Relaxed structures from a DFT study of the gas-phase ligand exchange TaBr5 + AlI3 → TaBr4I + AlBrI2

They can include metastable forms and fragments. Learned potentials proposed many of the starting structures.

A free molecule (4 Br, 1 I and 1 Ta atoms, singlet), relaxed in ωB97X-D3(BJ):
6
pbc="F F F"
Ta 0.011 0.001 -0.042
Br 0.185 2.446 0.126
Br -1.679 0.233 -1.75
Br 2.356 -0.128 -0.6
Br -0.16 -2.446 -0.194
I -0.712 -0.106 2.459

The products' complex (1 Al, 5 Br, 3 I and 1 Ta atoms, singlet), relaxed in ωB97X-D3(BJ):
10
pbc="F F F"
Ta 0.216 -1.021 1.073
Br 1.001 0.975 2.247
Br -0.685 -2.541 -0.619
Br -1.755 0.635 0.198
Br -1.258 -1.743 2.824
Br 1.527 0.069 -1.034
Al -0.341 1.464 -1.527
I -1.262 0.821 -3.695
I 0.242 3.786 -1.053
I 2.315 -2.445 1.586

An intermediate (1 Al, 5 Br, 3 I and 1 Ta atoms, singlet), relaxed in ωB97X-D3(BJ):
10
pbc="F F F"
Ta -1.048 -1.122 -0.118
Br -2.531 -1.514 -1.972
Br 0.922 -2.059 -1.218
Br -0.305 1.178 -1.353
Br -2.606 0.333 1.086
Br -1.487 -3.056 1.235
Al 1.476 1.605 0.174
I 0.84 -0.235 1.859
I 1.127 3.798 1.193
I 3.611 1.072 -0.887

The reactants' complex (1 Al, 5 Br, 3 I and 1 Ta atoms, singlet), relaxed in ωB97X-D3(BJ):
10
pbc="F F F"
Ta -0.674 -0.451 -1.699
Br 0.229 0.794 -3.546
Br 0.282 -2.566 -1.152
Br -2.199 0.584 -0.204
Br 1.271 0.668 -0.362
Br -2.41 -1.421 -3.077
Al 0.921 0.597 2.13
I 3.265 0.707 2.853
I -0.436 2.621 2.498
I -0.249 -1.533 2.56
